Relaxed point defects in TaNb2W2 (Cmcm)

Each is one defect in a periodic cell, named by the atoms that it adds and removes. Nearby atoms may have rearranged, and its site needn't be the most stable one. Unless it was free, the lattice is the bulk crystal's, which may come from another functional.

V in place of one W atom (Nb24Ta12VW23, net moment 2 μB), relaxed in r2SCAN:
60
Lattice="-9.7071 0 0 3.2357 0 9.198 8.0893 11.445 0" pbc="T T T"
W -1.603 1.129 1.15
Ta -0.002 3.38 1.149
Nb -1.621 5.785 1.147
W -3.236 8.034 1.148
W 0 8.034 1.149
Nb -1.621 10.299 1.149
Nb 1.62 10.299 1.15
Nb 4.853 10.306 1.149
V -8.09 1.121 1.151
W -4.87 1.127 1.151
Ta -6.466 3.381 1.151
Ta -3.234 3.38 1.15
Nb -4.85 5.785 1.151
Nb 1.618 5.773 1.151
W 3.236 8.032 1.152
Nb -6.467 1.14 3.449
Nb -3.236 1.142 3.448
Nb -0.005 1.142 3.446
W -4.855 3.41 3.449
W -1.617 3.411 3.446
W 1.618 3.393 3.434
Nb 0.001 5.664 3.445
Nb 3.237 5.661 3.45
Ta -1.618 8.069 3.447
Ta 1.617 8.067 3.448
W 0 10.33 3.428
W 3.235 10.318 3.45
W 6.473 10.317 3.445
Nb -3.236 5.666 3.453
Ta 4.853 8.068 3.453
W -1.619 1.131 5.75
W 1.617 1.13 5.74
Ta 0.001 3.378 5.746
Ta 3.236 3.375 5.749
Nb -1.618 5.78 5.747
Nb 1.618 5.778 5.746
W 0 8.039 5.743
Nb 1.618 10.308 5.748
Nb 8.089 10.307 5.744
W -4.854 1.13 5.758
Ta -3.235 3.377 5.752
Nb 4.853 5.776 5.753
W 3.236 8.037 5.752
W 6.472 8.035 5.75
Nb 4.853 10.306 5.753
Nb 3.231 1.141 8.049
W 1.618 3.409 8.048
Nb -0.001 5.667 8.043
Ta 1.617 8.07 8.046
Ta 8.089 8.068 8.045
W 9.709 10.319 8.046
Nb -3.232 1.141 8.053
Nb 0.001 1.142 8.051
W -1.619 3.413 8.053
W 4.854 3.392 8.064
Nb 3.236 5.663 8.05
Nb 6.472 5.662 8.052
Ta 4.852 8.065 8.051
W 3.237 10.33 8.068
W 6.47 10.317 8.052
